Relaxed structures: amorphous Al54Hf46 oxynitride with 31% N

A learned potential made each cell by melting and quenching, and DFT then relaxed it at 0 K.

A cell of the glass, with its volume free (Al21Hf19N19O41), relaxed in r2SCAN+rVV10:
100
Lattice="10.6907 0 0 0 10.6907 0 0 0 10.6907" pbc="T T T"
N 9.808 1.724 0.421
O 2.563 5.135 0.596
Al 1.36 6.45 0.767
O 3.953 9.022 0.915
Hf 9.084 10.555 0.88
O 1.976 0.545 1.288
Al 7.119 7.986 1.268
Hf 10.664 3.474 1.374
N 7.647 6.181 1.385
Al 3.726 0.03 1.462
Al 7.507 2.706 1.526
Al 4.678 2.777 1.486
O 0.181 5.522 1.853
O 8.465 8.965 1.906
O 6.105 3.666 2.041
O 7.679 1.036 2.245
O 4.845 1.175 2.211
N 2.2 7.192 2.244
Al 3.134 5.362 2.257
O 4.689 6.145 2.326
Al 6.242 5.404 2.441
N 8.845 3.468 2.514
O 3.434 3.567 2.481
O 5.981 8.74 2.502
Hf 3.973 8.135 2.737
O 9.927 0.098 3.031
Hf 1.315 0.353 3.222
N 0.676 2.394 3.18
Hf 8.79 5.509 3.175
N 3.15 9.955 3.268
O 9.606 7.316 3.356
Al 9.35 9.044 3.547
Hf 6.634 10.421 3.618
Hf 0.797 6.795 3.712
Hf 9.13 1.913 3.77
O 2.325 5.315 3.902
N 7.027 5.774 4.079
O 0.501 9.056 4.108
Hf 2.321 3.271 4.2
O 10.402 5.001 4.455
N 7.857 9.192 4.616
O 2.824 1.401 4.743
O 7.32 1.367 4.812
O 4.329 7.689 4.921
Al 3.675 10.559 4.867
O 5.359 10.386 5.309
Hf 7.248 7.336 5.413
O 3.788 4.271 5.613
O 9.457 2.605 5.69
Hf 3.191 6.209 5.668
N 1.274 7.016 5.748
O 0.462 0.437 5.928
Al 10.507 4.019 5.878
O 1.358 3.136 6.036
O 8.911 6.76 6.067
Hf 1.017 9.117 6.124
N 2.86 10 6.442
Hf 6.511 1.08 6.736
Al 9.85 1.228 6.804
Al 10.418 6.776 6.889
Hf 2.245 1.364 6.957
Hf 4.628 8.837 7.036
N 4.332 1.884 7.339
Al 4.048 3.726 7.264
O 10.47 5.033 7.341
N 8.38 0.337 7.427
O 3.489 7.064 7.405
N 6.367 7.603 7.364
N 10.467 8.527 7.637
O 5.399 4.609 7.917
O 5.939 10.17 7.951
O 6.996 2.515 8.103
N 10.617 2.004 8.348
N 2.597 4.184 8.37
Al 5.84 6.232 8.536
Hf 7.773 9.228 8.522
O 2.468 0.956 8.932
Hf 0.649 3.967 8.883
O 3.894 8.852 8.939
Al 3.036 7.305 9.131
Al 4.144 1.623 9.249
Hf 8.549 1.686 9.249
Al 6.316 3.709 9.307
O 7.134 5.362 9.416
Al 10.646 8.267 9.447
O 4.373 6.232 9.679
N 1.351 7.159 9.804
O 8.992 7.564 9.754
Al 3.549 4.606 9.905
N 7.897 10.612 10.014
Hf 0.921 1.011 10.22
Al 4.966 9.393 10.201
N 4.651 3.155 10.283
O 9.884 4.686 10.266
O 6.442 8.439 10.33
O 4.592 0.401 10.43
Al 8.504 5.911 10.394
O 0.005 9.824 10.414
O 7.431 2.907 10.501
O 1.337 2.968 10.624

A cell of the glass, with its volume free (Al23Hf18N19O42), relaxed in r2SCAN+rVV10:
102
Lattice="10.7285 0 0 0 10.7285 0 0 0 10.7285" pbc="T T T"
O 3.296 1.444 0.143
O 6.057 7.321 0.157
O 8.938 7.829 0.217
Hf 3.564 3.4 0.38
N 10.336 5.057 0.385
Al 6.413 5.601 0.403
Hf 4.482 10.557 0.488
O 2.703 5.446 0.629
Al 7.055 1.758 0.726
O 8.088 0.243 0.785
Hf 1.482 0.754 0.916
O 1.329 2.903 1.039
Al 1.031 5.95 1.04
N 10.541 10.249 1.194
Al 2.288 8.66 1.321
N 8.141 2.91 1.469
Al 8.963 4.511 1.5
O 0.826 7.677 1.458
N 5.943 9.498 1.516
O 5.467 1.58 1.577
Al 9.903 8.403 1.611
O 7.701 5.717 1.741
Al 5.307 7.733 1.745
O 3.553 7.601 1.889
O 5.324 5.745 2.069
O 2.719 10.15 2.2
Al 9.209 0.082 2.398
N 3.549 3.56 2.561
O 1.312 5.228 2.7
Al 1.723 3.213 2.777
Hf 3.398 5.661 2.776
O 1.555 1.375 3.046
N 8.745 9.115 2.964
Al 6.899 9.306 3.137
O 9.405 4.269 3.238
Al 6.749 5.971 3.217
Al 8.351 2.823 3.283
O 6.257 7.674 3.307
Hf 4.946 2.352 3.541
O 10.068 6.843 3.636
N 9.226 1.227 3.82
Al 2.632 10.654 3.867
Al 10.703 5.205 4
N 6.808 2.627 4.337
O 0.899 3.457 4.308
O 4.059 0.827 4.403
Al 9.274 8.119 4.462
O 6.476 10.34 4.498
O 3.355 6.276 4.575
O 3.559 9.176 4.592
Hf 0.242 1.669 4.905
N 6.714 5.365 4.883
O 1.381 10.682 5.094
Al 4.894 10.158 5.243
O 4.366 3.321 5.488
Al 3.406 7.68 5.559
Hf 7.968 1.363 5.682
Al 6.098 3.826 5.749
O 7.972 7.963 5.694
O 9.357 2.878 5.838
O 0.074 5.319 5.79
O 10.181 8.907 5.752
Al 1.015 9.451 6.255
Hf 6.616 6.649 6.385
O 5.024 7.817 6.351
O 9.757 0.51 6.744
N 1.998 8 6.681
Al 10.478 3.831 6.765
N 1.096 2.435 6.928
O 6.829 2.58 7.02
O 4.703 10.253 7.016
O 7.29 10.693 7.017
Hf 2.996 3.329 7.176
O 5.836 4.971 7.299
O 2.695 5.342 7.331
Hf 0.779 6.43 7.342
Hf 8.742 9.184 7.309
Al 0.317 1.027 7.929
O 1.11 10.17 7.89
O 9.774 7.462 7.981
Al 5.278 8.782 8.017
Hf 5.842 0.924 8.133
O 4.428 2.319 8.129
O 6.984 8.157 8.214
N 10.379 4.712 8.357
O 4.053 7.717 8.792
Hf 2.273 8.694 8.834
Hf 6.42 3.885 8.882
O 8.774 9.908 9.247
N 2.442 3.775 9.327
Hf 3.259 5.773 9.292
N 1.476 6.919 9.367
N 5.563 10.084 9.525
Hf 9.378 6.17 9.605
N 0.045 1.422 9.737
O 6.719 1.983 9.718
N 7.664 5.174 9.741
Hf 0.497 3.499 9.851
N 5.023 4.594 10.22
Al 9.592 0.186 10.422
Hf 7.169 9.001 10.451
N 2.582 9.702 10.575

A cell of the glass, with its volume free (Al21Hf19N19O41), relaxed in r2SCAN+rVV10:
100
Lattice="10.6676 0 0 0 10.6676 0 0 0 10.6676" pbc="T T T"
N 8.591 1.968 0.16
O 3.444 9.521 0.201
N 9.431 9.922 0.245
Al 3.291 0.559 0.589
Hf 10.484 1.094 0.632
Hf 5.549 9.468 0.815
O 2.638 6.745 1.127
O 9.664 6.834 1.089
O 0.352 3.125 1.224
O 6.25 3.274 1.333
Al 10.423 4.866 1.34
Al 3.65 5.362 1.263
O 1.867 1.151 1.368
O 8.698 4.371 1.355
O 4.702 0.621 1.638
Hf 8.774 8.568 1.704
Hf 7.083 5.474 2.031
O 7.202 9.946 1.952
Al 1.777 2.735 2.226
O 5.047 5.909 2.245
Hf 8.131 2.558 2.395
N 3.059 4.084 2.447
O 9.486 0.853 2.557
O 4.817 8.802 2.615
O 7.453 7.252 2.855
O 0.445 5.052 3.028
Hf 5.089 3.225 3.185
Al 4.663 7.247 3.353
Al 2.116 5.465 3.47
Hf 5.15 0.087 3.586
N 6.753 1.514 3.639
N 7.013 4.171 3.576
O 9.218 8.982 3.555
O 2.933 7.07 3.725
Al 7.957 10.546 3.73
O 1.111 2.16 3.764
N 3.957 1.73 4.043
Al 10.319 0.979 4.159
N 9.242 2.809 4.221
N 1.012 10.26 4.437
Al 7.229 7.915 4.532
O 6.638 9.563 4.489
O 5.682 6.973 4.818
Hf 2.028 8.589 4.805
Hf 0.229 3.718 4.946
O 3.76 9.819 4.947
Hf 2.453 1.023 5.123
O 4.825 4.142 5.11
N 9.018 0.146 5.257
Hf 7.487 3.03 5.31
N 1.91 5.117 5.273
O 0.398 7.544 5.308
Al 9.876 9.095 5.403
O 8.427 7.764 5.843
Al 5.607 5.59 5.965
N 1.508 2.525 6.277
O 7.169 4.852 6.284
Al 0.719 6.121 6.286
Hf 3.211 4.05 6.389
N 10.011 4.956 6.504
O 6.593 1.474 6.649
O 2.861 8.264 6.71
Al 4.014 9.625 6.715
Al 8.31 0.729 6.829
O 8.883 2.405 6.898
O 0.107 9.483 6.948
N 3.432 0.701 7.165
N 4.355 5.632 7.304
Hf 8.48 6.228 7.3
N 5.563 9.577 7.585
Al 3.1 6.858 7.73
Al 9.621 3.644 7.79
O 1.514 6.053 7.894
O 6.627 6.898 7.852
Hf 5.358 0.87 8.13
Hf 1.882 1.761 8.209
N 8.448 10.457 8.388
N 2.82 3.599 8.471
Hf 7.096 8.779 8.619
N 9.238 7.557 8.741
O 0.306 3.192 8.756
O 8.464 4.544 8.756
Hf 10.324 9.482 8.81
Al 1.349 4.601 9.013
O 5.836 2.874 9.056
O 3.615 7.331 9.318
Hf 5.422 6.306 9.379
O 0.742 0.565 9.472
Al 4.19 3.255 9.6
O 3.654 1.55 9.834
O 6.323 0.065 9.952
O 0.959 8.193 9.961
Al 8.083 0.352 10.141
Al 10.342 6.945 10.107
Hf 7.395 3.552 10.194
N 6.228 7.986 10.314
O 4.235 4.795 10.408
O 0.496 5.366 10.366
O 6.758 5.433 10.615
Al 2.585 7.996 10.596

A cell of the glass, with its volume free (Al22Hf18N18O42), relaxed in r2SCAN+rVV10:
100
Lattice="10.5208 0 0 0 10.5208 0 0 0 10.5208" pbc="T T T"
Al 6.471 6.341 0.047
O 6.858 8.122 0.216
O 3.589 8.998 0.319
O 1.297 7.253 0.528
O 9.088 10.341 0.517
Al 0.146 8.856 0.62
Hf 2.54 0.464 0.725
O 4.805 6.745 0.866
Hf 1.621 3.691 0.996
O 6.311 4.774 0.974
Hf 8.422 4.299 1.124
Hf 5.367 9.137 1.296
Hf 9.643 1.51 1.413
Hf 6.001 1.757 1.442
O 0.898 10.223 1.706
O 4.261 0.504 1.81
N 10.316 3.694 2.04
N 2.622 5.282 1.962
O 2.4 2.156 2.058
N 7.812 2.5 2.161
Hf 4.678 5.067 2.298
O 6.633 0.157 2.48
N 10.105 8.122 2.474
Hf 1.309 6.777 2.642
O 5.241 3.137 2.789
O 7.96 5.378 2.958
O 2.597 8.06 3.198
O 5.284 8.814 3.301
Al 0.233 9.718 3.299
O 9.75 0.691 3.364
Al 9.025 6.833 3.355
Hf 2.777 1.522 3.927
Hf 7.331 3.46 3.926
Al 10.515 4.015 3.88
N 4.956 6.238 3.864
Al 5.897 10.347 4.028
N 0.015 5.863 4.092
Al 4.062 7.821 4.113
O 1.651 10.319 4.337
O 4.381 0.576 4.738
N 1.068 2.566 4.715
Al 6.533 6.362 4.73
Al 9.937 1.66 4.821
N 9.105 3.321 4.934
N 8.154 7.327 4.891
O 6.467 2.093 5.141
O 3.541 3.039 5.153
O 6.653 4.756 5.403
O 3.781 8.765 5.617
Al 1.918 9.075 5.65
O 1.785 7.293 5.68
O 10.458 8.926 5.663
N 6.568 9.993 5.702
Hf 10.144 6.792 5.935
O 9.004 0.758 6.03
Al 4.994 2.618 6.033
Al 2.018 3.362 6.096
Al 7.302 8.402 6.121
Al 4.797 10.086 6.354
Al 7.26 1.119 6.522
O 6.064 7.081 6.457
O 1.548 4.914 6.642
Al 9.184 3.634 6.792
Al 9.561 9.825 6.888
O 5.057 1.246 7.208
Al 2.101 6.448 7.191
O 2.043 9.989 7.217
O 4.921 3.897 7.341
N 8.956 5.468 7.317
N 7.545 3.019 7.43
Hf 6.778 4.944 7.382
O 2.419 2.405 7.522
O 8.348 8.651 7.525
O 10.404 2.729 7.741
O 0.57 7.122 7.843
Al 5.078 7.44 7.921
N 5.002 9.277 8.124
O 9.941 0.024 8.392
O 7.256 0.577 8.37
N 3.312 7.054 8.43
Hf 1.181 0.97 8.478
Hf 3.889 2.917 8.84
O 5.989 6.207 8.849
Hf 3.011 9.125 8.847
Al 5.352 0.437 8.93
Al 7.429 2.259 9.057
Hf 9.801 6.287 9.12
N 3.452 0.852 9.402
Al 10.244 3.12 9.431
Hf 8.045 9.488 9.61
O 5.759 2.337 9.778
O 9.532 8.117 9.941
O 1.343 9.784 9.859
N 3.085 4.318 10.007
O 0.22 4.73 9.977
N 8.684 2.721 10.253
O 8.199 5.815 10.292
N 0.871 1.962 10.36
O 6.199 0.001 10.51
Hf 3.045 6.314 10.472

A cell of the glass, with its volume free (Al21Hf19N19O41), relaxed in r2SCAN+rVV10:
100
Lattice="10.5518 0 0 0 10.5518 0 0 0 10.5518" pbc="T T T"
Hf 8.527 3.843 0.114
Hf 0.428 6.559 0.075
Al 3.713 7.384 0.212
O 10.069 10.386 0.214
Al 7.161 7.858 0.279
N 2.421 6.126 0.406
N 6.147 9.574 0.526
Al 6.231 1.041 0.724
N 9.998 5.095 0.948
O 8.888 8.16 0.856
Al 3.441 1.74 0.957
O 9.985 2.58 1.079
Hf 5.816 5.346 1.238
O 2.338 0.258 1.32
O 0.942 8.037 1.508
O 7.262 4.052 1.794
Hf 9.525 0.892 1.864
O 3.917 8.047 1.881
O 7.571 0.82 1.967
O 5.002 1.757 1.998
O 6.604 7.218 1.997
Al 5.531 8.72 2.023
Hf 0.497 3.914 2.344
Al 9.926 8.423 2.301
O 2.498 2.618 2.391
N 4.512 4.965 2.744
O 10.536 9.991 2.779
Hf 2.395 7.197 3.01
Hf 1.807 0.484 3.262
Al 7.796 4.153 3.447
N 1.006 5.704 3.443
O 0.256 1.745 3.497
O 6.148 9.33 3.498
Hf 4.156 3.067 3.585
N 9.594 3.92 3.688
Hf 6.92 0.758 3.915
O 9.261 7.963 3.9
O 1.977 8.97 3.999
O 3.402 1.005 4.407
N 7.31 2.695 4.426
Al 4.875 5.7 4.415
Hf 7.149 7.74 4.404
N 7.595 5.697 4.456
N 8.618 0.224 4.839
N 3.225 6.557 4.822
Al 2.014 5.199 4.916
Hf 9.725 5.676 4.9
O 2.687 3.598 4.997
Hf 9.353 2.292 5.104
N 5.175 4.097 5.248
O 5.525 7.118 5.326
Al 9.426 9.028 5.511
O 5.848 0.446 5.584
Al 1.946 8.913 5.778
Al 4.154 0.47 5.954
O 0.9 5.296 6.232
N 7.689 8.754 6.22
O 0.46 9.818 6.152
Hf 7.037 4.057 6.291
N 9.149 4.168 6.272
O 9.973 7.384 6.302
O 3.541 9.419 6.252
Al 7.291 0.083 6.583
O 0.205 1.951 6.683
Hf 3.959 3.635 6.822
Hf 4.007 7.254 6.778
O 7.934 1.829 6.934
O 2.023 7.668 7.032
N 3.978 1.613 7.35
Al 0.27 0.409 7.502
Hf 0.159 3.858 7.549
O 6.853 5.934 7.486
Al 7.084 7.683 7.59
Al 0.519 7.081 7.67
N 5.837 3.52 7.895
O 5.395 8.229 7.885
O 2.149 3.373 8.031
N 3.945 5.537 7.98
O 6.385 0.21 8.17
O 9.271 0.066 8.351
Al 8.389 1.665 8.657
Al 5.662 1.866 8.664
O 1.554 0.452 8.758
Al 2.854 1.73 8.803
Al 5.818 5.15 8.812
O 0.619 5.597 8.762
O 9.473 3.087 8.97
O 7.794 8.227 9.159
N 0.271 8.257 9.208
Hf 5.105 9.673 9.338
Hf 2.881 4.668 9.596
Al 9.261 9.182 9.614
O 3.246 8.804 9.828
N 4.456 1.049 9.969
N 7.216 2.024 10.024
O 7.24 5.299 10.065
O 2.557 2.751 10.322
O 4.765 4.465 10.304
Hf 1.434 9.656 10.31
O 5.405 7.026 10.357
